Relaxed structures: I-42d CuGaTe2(103) on Pnma Sb2S3(100)

2 cells of CuGaTe2(103) on 3 of Sb2S3(100), with [3-1-1] along [010]; the film is strained by +3.5% and −3.8% in the plane and +0.4% along its normal. The learned potential PET-MAD placed the film on the substrate, for up to three pairs of terminations. DFT then relaxed up to 6 Å on each side of the interface, with the rest of the substrate held and the rest of the film rigid, and the same atoms of each slab alone.

The interface (28 Cu, 28 Ga, 72 S, 48 Sb and 56 Te atoms), relaxed in r2SCAN+rVV10:
232
Lattice="-11.5166 0 0 -3.8389 -11.2201 0 0 0 60.48" pbc="T T F"
S -14.405 -9.139 6.936
S -10.566 -9.139 6.936
S -6.727 -9.139 6.936
Sb -12.484 -10.792 7.625
Sb -8.645 -10.792 7.625
Sb -4.806 -10.792 7.625
S -12.484 -6.275 7.676
S -8.645 -6.275 7.676
S -4.806 -6.275 7.676
S -10.561 -1.448 8.752
S -6.722 -1.448 8.752
S -2.883 -1.448 8.752
Sb -10.565 -7.391 8.864
Sb -6.726 -7.391 8.864
Sb -2.887 -7.391 8.864
Sb -12.48 -3.622 9.613
Sb -8.642 -3.622 9.613
Sb -4.803 -3.622 9.613
S -12.481 -9.914 9.896
S -8.642 -9.914 9.896
S -4.803 -9.914 9.896
S -10.562 -4.971 10.647
S -6.724 -4.971 10.647
S -2.885 -4.971 10.647
Sb -10.568 -0.419 10.988
Sb -6.729 -0.419 10.988
Sb -2.89 -0.419 10.988
S -8.643 -2.197 11.664
S -4.805 -2.197 11.664
S -0.966 -2.197 11.664
S -10.557 -7.751 12.666
S -6.718 -7.751 12.666
S -2.879 -7.751 12.666
Sb -12.476 -5.997 13.318
Sb -8.637 -5.997 13.318
Sb -4.799 -5.997 13.318
S -12.476 -10.539 13.59
S -8.637 -10.539 13.59
S -4.799 -10.539 13.59
S -10.557 -4.241 14.439
S -6.718 -4.241 14.439
S -2.879 -4.241 14.439
Sb -14.396 -9.272 14.684
Sb -10.557 -9.272 14.684
Sb -6.718 -9.272 14.684
Sb -8.637 -1.948 15.339
Sb -4.799 -1.948 15.339
Sb -0.96 -1.948 15.339
S -12.476 -6.979 15.584
S -8.637 -6.979 15.584
S -4.799 -6.979 15.584
S -10.557 -0.681 16.433
S -6.718 -0.681 16.433
S -2.879 -0.681 16.433
Sb -10.557 -5.224 16.704
Sb -6.718 -5.224 16.704
Sb -2.879 -5.224 16.704
S -12.476 -3.47 17.357
S -8.637 -3.47 17.357
S -4.799 -3.47 17.357
S -14.396 -9.08 18.388
S -10.557 -9.08 18.388
S -6.718 -9.08 18.388
Sb -12.476 -10.834 19.04
Sb -8.637 -10.834 19.04
Sb -4.799 -10.834 19.04
S -12.476 -6.291 19.312
S -8.637 -6.291 19.312
S -4.799 -6.291 19.312
S -10.557 -1.369 20.16
S -6.718 -1.369 20.16
S -2.879 -1.369 20.16
Sb -10.557 -7.558 20.405
Sb -6.718 -7.558 20.405
Sb -2.879 -7.558 20.405
Sb -12.476 -3.662 21.061
Sb -8.637 -3.662 21.061
Sb -4.799 -3.662 21.061
S -12.476 -9.851 21.306
S -8.637 -9.851 21.306
S -4.799 -9.851 21.306
S -10.557 -4.929 22.154
S -6.718 -4.929 22.154
S -2.879 -4.929 22.154
Sb -10.557 -0.387 22.426
Sb -6.718 -0.387 22.426
Sb -2.879 -0.387 22.426
S -8.637 -2.14 23.078
S -4.799 -2.14 23.078
S -0.96 -2.14 23.078
S -10.573 -7.772 24.085
S -6.673 -7.828 24.076
S -2.971 -7.722 24.103
Sb -8.677 -6.032 24.735
Sb -12.512 -5.919 24.746
Sb -4.806 -5.961 24.762
S -12.503 -10.531 25.046
S -8.663 -10.588 25.107
S -4.777 -10.621 25.12
S -10.526 -4.371 25.838
S -2.884 -4.244 25.799
S -6.813 -4.094 25.914
Sb -14.385 -9.253 26.128
Sb -10.556 -9.252 26.111
Sb -6.777 -9.209 26.125
S -8.591 -7.122 26.941
Sb -0.909 -1.599 26.892
S -12.529 -7.019 26.974
S -4.891 -6.948 27.049
Sb -4.81 -1.943 26.958
Sb -8.659 -1.813 27.026
Sb -10.591 -5.318 28.113
Sb -2.876 -5.311 28.091
Sb -6.686 -5.174 28.129
S -6.725 -0.684 28.075
S -2.856 -0.692 28.083
S -10.518 -0.324 28.102
S -12.431 -3.682 28.733
S -4.802 -3.566 28.915
S -8.842 -3.454 29.003
Cu -14.532 -10.448 30.191
Te -14.099 -7.818 30.436
Cu -10.652 -3.33 30.421
Te -0.572 -1.339 31.03
Te -4.715 -0.478 31.31
Te -6.483 -6.35 31.385
Cu -4.743 -8.148 31.655
Cu -2.863 -2.034 31.88
Te -10.719 -5.253 32.183
Te -12.571 -10.809 32.32
Ga -8.722 -6.874 32.457
Ga -6.809 -1.271 32.476
Ga -13.202 -6.469 32.581
Te -3.174 -4.268 33.055
Ga -11.06 -0.517 33.186
Cu -7.558 -10.913 33.54
Te -5.158 -9.835 33.46
Cu -5.536 -5.21 33.507
Te -9.112 -8.873 34.08
Te -7.188 -3.302 34.051
Cu -9.651 -4.206 34.329
Cu -11.564 -9.688 34.434
Te -13.12 -7.722 34.929
Te -11.165 -2.276 35.078
Ga -2.196 -3.085 35.249
Ga -4.107 -8.512 35.416
Te -5.707 -6.496 35.748
Te -3.755 -1.011 35.736
Ga -8.137 -7.551 36.144
Ga -6.218 -1.941 36.144
Te -11.706 -11.176 36.548
Te -9.787 -5.566 36.548
Cu -12.165 -6.479 36.976
Cu -10.246 -0.869 36.976
Te -4.211 -10.202 37.421
Te -2.291 -4.592 37.421
Cu -6.635 -10.995 37.811
Cu -4.716 -5.385 37.811
Te -8.21 -9.064 38.297
Te -6.29 -3.454 38.297
Ga -10.719 -9.922 38.653
Ga -8.8 -4.312 38.653
Te -12.302 -7.893 39.097
Te -10.383 -2.283 39.097
Ga -3.256 -8.848 39.482
Ga -1.337 -3.238 39.482
Te -4.906 -6.863 39.886
Te -2.986 -1.253 39.886
Cu -7.284 -7.776 40.314
Cu -5.364 -2.166 40.314
Te -8.927 -5.889 40.759
Te -7.007 -0.279 40.759
Cu -11.351 -6.682 41.15
Cu -9.432 -1.072 41.15
Te -14.845 -10.361 41.635
Te -12.926 -4.751 41.635
Ga -5.838 -11.219 41.992
Ga -3.919 -5.609 41.992
Te -7.421 -9.19 42.435
Te -5.502 -3.579 42.435
Ga -9.891 -10.145 42.82
Ga -7.972 -4.535 42.82
Te -11.541 -8.16 43.224
Te -9.622 -2.55 43.224
Cu -13.919 -9.073 43.652
Cu -12 -3.463 43.652
Te -4.046 -7.186 44.097
Te -2.126 -1.576 44.097
Cu -6.47 -7.979 44.488
Cu -4.551 -2.369 44.488
Te -8.045 -6.048 44.973
Te -6.125 -0.438 44.973
Ga -10.554 -6.906 45.33
Ga -8.635 -1.296 45.33
Te -14.057 -10.486 45.773
Te -12.137 -4.876 45.773
Ga -3.091 -5.832 46.158
Ga -1.171 -0.222 46.158
Te -6.66 -9.457 46.562
Te -4.741 -3.847 46.562
Cu -9.038 -10.37 46.99
Cu -7.119 -4.76 46.99
Te -10.681 -8.483 47.435
Te -8.762 -2.873 47.435
Cu -13.106 -9.276 47.826
Cu -11.186 -3.666 47.826
Te -3.174 -7.345 48.33
Te -1.254 -1.735 48.33
Ga -5.68 -8.227 48.663
Ga -3.76 -2.618 48.663
Te -7.225 -6.164 49.121
Te -5.306 -0.554 49.121
Ga -9.648 -7.17 49.522
Ga -7.729 -1.56 49.522
Te -13.341 -10.842 49.834
Te -11.421 -5.232 49.834
Cu -2.262 -6.16 50.454
Cu -0.342 -0.55 50.454
Te -5.821 -9.791 50.767
Te -3.901 -4.181 50.767
Cu -8.274 -10.685 51.3
Cu -6.354 -5.075 51.3
Ga -12.312 -9.054 51.39
Ga -10.393 -3.444 51.39
Te -9.795 -8.581 51.727
Te -7.876 -2.97 51.727
Ga -4.941 -7.897 52.349
Ga -3.022 -2.287 52.349
Te -13.874 -7.486 52.69
Te -11.955 -1.876 52.69
Te -6.355 -6.289 53.549
Te -4.436 -0.679 53.549

The strained slab of I-42d CuGaTe2(103) alone (28 Cu, 28 Ga and 56 Te atoms), relaxed in r2SCAN+rVV10:
112
Lattice="-11.5166 0 0 -3.8389 -11.2201 0 0 0 38.4" pbc="T T F"
Te -0.657 -1.295 7.624
Te -2.599 -7.4 7.865
Te -6.635 -6.091 8.461
Te -4.548 -0.755 8.529
Cu -11.697 -3.455 8.555
Cu -2.588 -2.355 8.899
Cu -4.862 -7.689 9.102
Cu -14.669 -9.449 9.181
Te -12.426 -10.857 9.431
Ga -8.693 -6.919 9.627
Ga -6.686 -1.378 9.727
Te -10.777 -5.37 9.753
Ga -11.112 -0.652 9.913
Ga -13.224 -6.426 10.054
Te -3.18 -4.268 10.44
Te -5.243 -9.831 10.571
Cu -7.665 -10.954 10.747
Cu -5.591 -5.32 10.703
Te -9.127 -8.883 11.29
Te -7.188 -3.346 11.347
Cu -11.594 -9.785 11.615
Cu -9.667 -4.073 11.711
Te -11.198 -2.086 12.15
Te -13.146 -7.838 12.257
Ga -2.189 -3.014 12.537
Ga -4.142 -8.602 12.613
Te -5.708 -6.551 12.978
Te -3.787 -0.977 12.99
Ga -8.162 -7.555 13.386
Ga -6.243 -1.944 13.386
Te -11.732 -11.18 13.79
Te -9.812 -5.57 13.79
Cu -12.19 -6.483 14.217
Cu -10.271 -0.873 14.217
Te -4.236 -10.206 14.663
Te -2.317 -4.596 14.663
Cu -6.661 -10.999 15.053
Cu -4.741 -5.389 15.053
Te -8.235 -9.068 15.538
Te -6.316 -3.458 15.538
Ga -10.745 -9.926 15.895
Ga -8.825 -4.316 15.895
Te -12.328 -7.896 16.339
Te -10.408 -2.286 16.339
Ga -3.281 -8.851 16.724
Ga -1.362 -3.241 16.724
Te -4.931 -6.867 17.128
Te -3.012 -1.257 17.128
Cu -7.309 -7.78 17.556
Cu -5.39 -2.17 17.556
Te -8.952 -5.893 18.001
Te -7.033 -0.283 18.001
Cu -11.377 -6.686 18.391
Cu -9.457 -1.076 18.391
Te -14.871 -10.365 18.877
Te -12.951 -4.755 18.877
Ga -3.944 -5.613 19.233
Ga -2.025 -0.003 19.233
Te -7.447 -9.193 19.677
Te -5.527 -3.583 19.677
Ga -9.917 -10.149 20.062
Ga -7.998 -4.538 20.062
Te -11.567 -8.164 20.466
Te -9.647 -2.554 20.466
Cu -13.945 -9.076 20.894
Cu -12.025 -3.466 20.894
Te -4.071 -7.19 21.339
Te -2.152 -1.58 21.339
Cu -6.496 -7.983 21.73
Cu -4.576 -2.373 21.73
Te -8.07 -6.052 22.215
Te -6.151 -0.442 22.215
Ga -10.58 -6.91 22.572
Ga -8.66 -1.3 22.572
Te -14.082 -10.49 23.015
Te -12.163 -4.88 23.015
Ga -3.116 -5.835 23.4
Ga -1.197 -0.225 23.4
Te -6.686 -9.461 23.804
Te -4.766 -3.851 23.804
Cu -9.064 -10.373 24.232
Cu -7.144 -4.763 24.232
Te -10.707 -8.487 24.677
Te -8.787 -2.877 24.677
Cu -13.131 -9.28 25.068
Cu -11.212 -3.67 25.068
Te -3.199 -7.349 25.572
Te -1.28 -1.739 25.572
Ga -5.705 -8.231 25.905
Ga -3.786 -2.621 25.905
Te -7.251 -6.168 26.363
Te -5.331 -0.558 26.363
Ga -9.674 -7.174 26.764
Ga -7.755 -1.564 26.764
Te -13.366 -10.846 27.075
Te -11.447 -5.236 27.075
Cu -2.287 -6.164 27.695
Cu -0.368 -0.554 27.695
Te -5.846 -9.795 28.009
Te -3.927 -4.185 28.009
Cu -8.299 -10.689 28.542
Cu -6.38 -5.079 28.542
Ga -12.338 -9.058 28.632
Ga -10.418 -3.448 28.632
Te -9.82 -8.584 28.969
Te -7.901 -2.974 28.969
Ga -4.967 -7.901 29.59
Ga -3.047 -2.29 29.59
Te -13.899 -7.49 29.932
Te -11.98 -1.88 29.932
Te -6.38 -6.293 30.791
Te -4.461 -0.683 30.791

The interface (28 Cu, 28 Ga, 72 S, 48 Sb and 56 Te atoms), relaxed in r2SCAN+rVV10:
232
Lattice="-11.5166 0 0 -3.8389 -11.2201 0 0 0 60.48" pbc="T T F"
S -14.405 -9.139 7.114
S -10.566 -9.139 7.114
S -6.727 -9.139 7.114
Sb -12.484 -10.792 7.804
Sb -8.645 -10.792 7.804
Sb -4.806 -10.792 7.804
S -12.484 -6.275 7.855
S -8.645 -6.275 7.855
S -4.806 -6.275 7.855
S -10.561 -1.448 8.931
S -6.722 -1.448 8.931
S -2.883 -1.448 8.931
Sb -10.565 -7.391 9.042
Sb -6.726 -7.391 9.042
Sb -2.887 -7.391 9.042
Sb -12.48 -3.622 9.792
Sb -8.642 -3.622 9.792
Sb -4.803 -3.622 9.792
S -12.481 -9.914 10.074
S -8.642 -9.914 10.074
S -4.803 -9.914 10.074
S -10.562 -4.971 10.826
S -6.724 -4.971 10.826
S -2.885 -4.971 10.826
Sb -10.568 -0.419 11.167
Sb -6.729 -0.419 11.167
Sb -2.89 -0.419 11.167
S -8.643 -2.197 11.842
S -4.805 -2.197 11.842
S -0.966 -2.197 11.842
S -10.557 -7.751 12.845
S -6.718 -7.751 12.845
S -2.879 -7.751 12.845
Sb -12.476 -5.997 13.497
Sb -8.637 -5.997 13.497
Sb -4.799 -5.997 13.497
S -12.476 -10.539 13.769
S -8.637 -10.539 13.769
S -4.799 -10.539 13.769
S -10.557 -4.241 14.617
S -6.718 -4.241 14.617
S -2.879 -4.241 14.617
Sb -14.396 -9.272 14.862
Sb -10.557 -9.272 14.862
Sb -6.718 -9.272 14.862
Sb -8.637 -1.948 15.518
Sb -4.799 -1.948 15.518
Sb -0.96 -1.948 15.518
S -12.476 -6.979 15.763
S -8.637 -6.979 15.763
S -4.799 -6.979 15.763
S -10.557 -0.681 16.611
S -6.718 -0.681 16.611
S -2.879 -0.681 16.611
Sb -10.557 -5.224 16.883
Sb -6.718 -5.224 16.883
Sb -2.879 -5.224 16.883
S -12.476 -3.47 17.535
S -8.637 -3.47 17.535
S -4.799 -3.47 17.535
S -14.396 -9.08 18.566
S -10.557 -9.08 18.566
S -6.718 -9.08 18.566
Sb -12.476 -10.834 19.219
Sb -8.637 -10.834 19.219
Sb -4.799 -10.834 19.219
S -12.476 -6.291 19.49
S -8.637 -6.291 19.49
S -4.799 -6.291 19.49
S -10.557 -1.369 20.339
S -6.718 -1.369 20.339
S -2.879 -1.369 20.339
Sb -10.557 -7.558 20.584
Sb -6.718 -7.558 20.584
Sb -2.879 -7.558 20.584
Sb -12.476 -3.662 21.239
Sb -8.637 -3.662 21.239
Sb -4.799 -3.662 21.239
S -12.476 -9.851 21.484
S -8.637 -9.851 21.484
S -4.799 -9.851 21.484
S -10.557 -4.929 22.333
S -6.718 -4.929 22.333
S -2.879 -4.929 22.333
Sb -10.557 -0.387 22.605
Sb -6.718 -0.387 22.605
Sb -2.879 -0.387 22.605
S -8.637 -2.14 23.257
S -4.799 -2.14 23.257
S -0.96 -2.14 23.257
S -14.095 -7.796 24.245
S -6.618 -7.787 24.236
S -10.376 -7.701 24.426
Sb -4.54 -5.966 24.948
Sb -8.441 -6.009 24.953
Sb -12.252 -5.904 24.964
S -12.237 -10.57 25.22
S -4.628 -10.537 25.223
S -8.537 -10.624 25.281
S -6.369 -4.315 26.035
S -10.387 -4.263 26.127
S -2.787 -4.319 26.162
Sb -14.196 -9.17 26.296
Sb -6.615 -9.2 26.28
Sb -10.385 -9.414 26.395
Sb -0.826 -1.54 26.763
Sb -8.433 -1.807 26.907
S -4.572 -7.208 27.092
S -12.305 -6.926 27.25
S -8.362 -6.977 27.27
Sb -4.631 -1.882 27.482
S -10.394 -0.682 28.033
S -2.61 -0.485 28.135
S -6.67 -0.544 28.243
Sb -6.553 -5.307 28.258
Sb -2.551 -5.441 28.375
Sb -10.333 -5.121 28.459
S -8.279 -3.553 28.84
S -12.359 -3.607 29.004
S -4.678 -3.278 29.569
Te -11.757 -7.824 30.468
Te -9.738 -2.349 31.156
Te -4.376 -6.846 31.272
Ga -12.151 -2.89 31.368
Te -2.296 -0.958 31.534
Ga -13.866 -8.38 31.68
Ga -4.647 -2.089 31.72
Te -8.348 -5.684 32.049
Te -6.338 -0.09 32.049
Ga -6.605 -7.532 32.427
Cu -10.679 -6.718 32.563
Cu -8.553 -0.97 32.903
Te -12.406 -4.868 33.09
Te -14.184 -10.4 33.244
Cu -3.31 -5.706 33.383
Cu -1.238 -0.002 33.634
Te -4.812 -3.687 33.866
Te -6.729 -9.37 34.17
Ga -9.296 -10.231 34.28
Ga -7.327 -4.532 34.288
Te -10.751 -8.095 34.755
Te -8.887 -2.531 34.893
Ga -11.381 -3.521 35.141
Ga -13.21 -9.015 35.248
Te -3.395 -7.065 35.579
Te -1.486 -1.527 35.631
Cu -3.897 -2.439 35.952
Cu -5.732 -7.964 36.067
Te -7.403 -6.114 36.46
Te -5.484 -0.504 36.46
Cu -9.828 -6.908 36.851
Cu -7.908 -1.297 36.851
Te -13.322 -10.586 37.336
Te -11.402 -4.976 37.336
Ga -2.395 -5.834 37.693
Ga -0.476 -0.224 37.693
Te -5.898 -9.415 38.136
Te -3.978 -3.805 38.136
Ga -8.368 -10.37 38.521
Ga -6.449 -4.76 38.521
Te -10.018 -8.385 38.925
Te -8.098 -2.775 38.925
Cu -12.396 -9.298 39.353
Cu -10.476 -3.688 39.353
Te -14.039 -7.411 39.798
Te -12.119 -1.801 39.798
Cu -4.947 -8.204 40.189
Cu -3.027 -2.594 40.189
Te -6.521 -6.273 40.674
Te -4.602 -0.663 40.674
Ga -9.031 -7.131 41.031
Ga -7.111 -1.521 41.031
Te -12.533 -10.712 41.474
Te -10.614 -5.102 41.474
Ga -13.084 -6.057 41.859
Ga -11.165 -0.447 41.859
Te -5.137 -9.682 42.264
Te -3.217 -4.072 42.264
Cu -7.515 -10.595 42.691
Cu -5.595 -4.985 42.691
Te -9.158 -8.708 43.137
Te -7.238 -3.098 43.137
Cu -11.582 -9.501 43.527
Cu -9.663 -3.891 43.527
Te -13.157 -7.57 44.012
Te -11.237 -1.96 44.012
Ga -4.149 -8.428 44.369
Ga -2.23 -2.818 44.369
Te -5.733 -6.399 44.813
Te -3.813 -0.788 44.813
Ga -8.203 -7.354 45.198
Ga -6.284 -1.744 45.198
Te -11.772 -10.979 45.602
Te -9.853 -5.369 45.602
Cu -12.231 -6.282 46.03
Cu -10.311 -0.672 46.03
Te -4.277 -10.005 46.475
Te -2.357 -4.395 46.475
Cu -6.701 -10.798 46.865
Cu -4.782 -5.188 46.865
Te -8.276 -8.867 47.351
Te -6.356 -3.257 47.351
Ga -10.785 -9.725 47.707
Ga -8.866 -4.115 47.707
Te -12.368 -7.696 48.151
Te -10.449 -2.085 48.151
Ga -3.304 -8.694 48.553
Ga -1.385 -3.084 48.553
Te -4.906 -6.66 48.943
Te -2.986 -1.05 48.943
Cu -7.299 -7.498 49.309
Cu -5.38 -1.888 49.309
Te -9.037 -5.687 49.818
Te -7.117 -0.077 49.818
Cu -11.454 -6.741 50.385
Cu -9.534 -1.131 50.385
Te -14.864 -10.208 50.695
Te -12.945 -4.598 50.695
Ga -5.866 -11.096 51.125
Ga -3.946 -5.486 51.125
Ga -10.164 -9.374 51.38
Te -7.529 -9.022 51.361
Ga -8.245 -3.764 51.38
Te -5.61 -3.412 51.361
Cu -13.981 -8.387 52.227
Cu -12.061 -2.777 52.227
Te -11.567 -7.822 52.73
Cu -5.953 -7.73 52.707
Te -9.647 -2.212 52.73
Cu -4.034 -2.12 52.707
Te -3.902 -6.662 53.425
Te -1.983 -1.052 53.425

The strained slab of I-42d CuGaTe2(103) alone (28 Cu, 28 Ga and 56 Te atoms), relaxed in r2SCAN+rVV10:
112
Lattice="-11.5166 0 0 -3.8389 -11.2201 0 0 0 36" pbc="T T F"
Te -11.233 -7.927 6.526
Te -9.314 -2.316 6.526
Te -3.851 -6.842 7.325
Te -1.932 -1.232 7.325
Ga -13.36 -8.461 7.637
Ga -11.441 -2.851 7.636
Te -7.916 -5.802 8.181
Te -5.997 -0.192 8.181
Ga -6.051 -7.528 8.507
Ga -4.131 -1.919 8.507
Cu -10.249 -6.859 8.634
Cu -8.329 -1.249 8.634
Te -13.813 -10.518 9.174
Te -11.894 -4.908 9.174
Cu -2.81 -5.78 9.461
Cu -0.89 -0.17 9.461
Te -6.336 -9.493 10.122
Te -4.416 -3.883 10.122
Ga -8.948 -10.238 10.38
Ga -7.028 -4.628 10.38
Te -10.445 -8.165 10.851
Te -8.526 -2.555 10.851
Ga -12.892 -9.183 11.249
Ga -10.973 -3.572 11.249
Te -3.023 -7.184 11.625
Te -1.104 -1.574 11.625
Cu -5.403 -8.087 12.065
Cu -3.483 -2.477 12.065
Te -7.056 -6.205 12.518
Te -5.136 -0.595 12.518
Cu -9.48 -6.998 12.908
Cu -7.561 -1.388 12.908
Te -12.974 -10.677 13.394
Te -11.055 -5.067 13.394
Ga -2.047 -5.925 13.751
Ga -0.128 -0.315 13.751
Te -5.55 -9.506 14.194
Te -3.63 -3.896 14.194
Ga -8.02 -10.461 14.579
Ga -6.101 -4.851 14.579
Te -9.67 -8.476 14.983
Te -7.75 -2.866 14.983
Cu -12.048 -9.389 15.411
Cu -10.129 -3.779 15.411
Te -13.691 -7.502 15.856
Te -11.772 -1.892 15.856
Cu -4.599 -8.295 16.247
Cu -2.679 -2.685 16.247
Te -6.173 -6.364 16.732
Te -4.254 -0.754 16.732
Ga -8.683 -7.222 17.089
Ga -6.763 -1.612 17.089
Te -12.185 -10.803 17.532
Te -10.266 -5.193 17.532
Ga -12.736 -6.148 17.917
Ga -10.817 -0.538 17.917
Te -4.789 -9.773 18.321
Te -2.869 -4.163 18.321
Cu -7.167 -10.686 18.749
Cu -5.248 -5.076 18.749
Te -8.81 -8.799 19.194
Te -6.891 -3.189 19.194
Cu -11.234 -9.592 19.585
Cu -9.315 -3.982 19.585
Te -12.809 -7.661 20.07
Te -10.89 -2.051 20.07
Ga -3.802 -8.519 20.427
Ga -1.882 -2.909 20.427
Te -5.385 -6.49 20.87
Te -3.465 -0.879 20.87
Ga -7.855 -7.445 21.255
Ga -5.936 -1.835 21.255
Te -11.424 -11.07 21.66
Te -9.505 -5.46 21.66
Cu -11.883 -6.373 22.087
Cu -9.964 -0.763 22.087
Te -3.929 -10.096 22.532
Te -2.009 -4.486 22.532
Cu -6.353 -10.889 22.923
Cu -4.434 -5.279 22.923
Te -7.928 -8.958 23.408
Te -6.008 -3.348 23.408
Ga -10.437 -9.816 23.765
Ga -8.518 -4.206 23.765
Te -12.02 -7.787 24.209
Te -10.101 -2.176 24.209
Ga -14.473 -8.785 24.611
Ga -12.553 -3.175 24.611
Te -4.558 -6.751 25.001
Te -2.638 -1.141 25.001
Cu -6.951 -7.589 25.367
Cu -5.032 -1.979 25.367
Te -8.689 -5.778 25.876
Te -6.769 -0.168 25.876
Cu -11.106 -6.832 26.442
Cu -9.187 -1.222 26.442
Te -14.516 -10.299 26.753
Te -12.597 -4.689 26.753
Ga -5.518 -11.187 27.183
Ga -3.599 -5.577 27.183
Ga -9.816 -9.465 27.437
Te -7.181 -9.113 27.418
Ga -7.897 -3.855 27.437
Te -5.262 -3.503 27.418
Cu -13.633 -8.478 28.284
Cu -11.714 -2.868 28.284
Te -11.219 -7.913 28.787
Cu -5.606 -7.821 28.765
Te -9.3 -2.303 28.787
Cu -3.686 -2.211 28.765
Te -3.555 -6.753 29.483
Te -1.635 -1.143 29.483
